Relaxed point defects in CaPd (Pm-3m)

Each is one defect in a periodic cell, named by the atoms that it adds and removes. Nearby atoms may have rearranged, and its site needn't be the most stable one. Unless it was free, the lattice is the bulk crystal's, which may come from another functional.

One Pd vacancy (Ca27Pd26), relaxed in r2SCAN:
53
Lattice="10.5121 0 0 0 10.5121 0 0 0 10.5121" pbc="T T T"
Ca 7.008 7.008 0.003
Pd 5.276 1.752 1.752
Pd 8.74 1.752 1.752
Pd 5.246 5.246 1.752
Pd 8.77 5.246 1.752
Pd 1.752 5.276 1.752
Pd 1.752 8.74 1.752
Pd 5.246 8.77 1.752
Pd 8.77 8.77 1.752
Ca 3.518 3.518 3.518
Ca 7.008 3.511 3.511
Ca 10.498 3.518 3.518
Ca 3.511 7.008 3.511
Ca 7.008 7.008 3.501
Ca 10.506 7.008 3.511
Ca 3.518 10.498 3.518
Ca 7.008 10.506 3.511
Ca 10.498 10.498 3.518
Pd 5.246 1.752 5.246
Pd 8.77 1.752 5.246
Pd 1.752 5.246 5.246
Pd 1.752 8.77 5.246
Pd 1.752 1.752 5.276
Pd 5.256 5.256 5.256
Pd 8.76 5.256 5.256
Pd 5.256 8.76 5.256
Pd 8.76 8.76 5.256
Ca 7.008 0.003 7.008
Ca 3.511 3.511 7.008
Ca 7.008 3.501 7.008
Ca 10.506 3.511 7.008
Ca 0.003 7.008 7.008
Ca 3.501 7.008 7.008
Ca 7.008 7.008 7.008
Ca 3.511 10.506 7.008
Ca 10.506 10.506 7.008
Pd 1.752 1.752 8.74
Pd 5.246 1.752 8.77
Pd 8.77 1.752 8.77
Pd 1.752 5.246 8.77
Pd 5.256 5.256 8.76
Pd 8.76 5.256 8.76
Pd 1.752 8.77 8.77
Pd 5.256 8.76 8.76
Pd 8.76 8.76 8.76
Ca 3.518 3.518 10.498
Ca 7.008 3.511 10.506
Ca 10.498 3.518 10.498
Ca 3.511 7.008 10.506
Ca 10.506 7.008 10.506
Ca 3.518 10.498 10.498
Ca 7.008 10.506 10.506
Ca 10.498 10.498 10.498
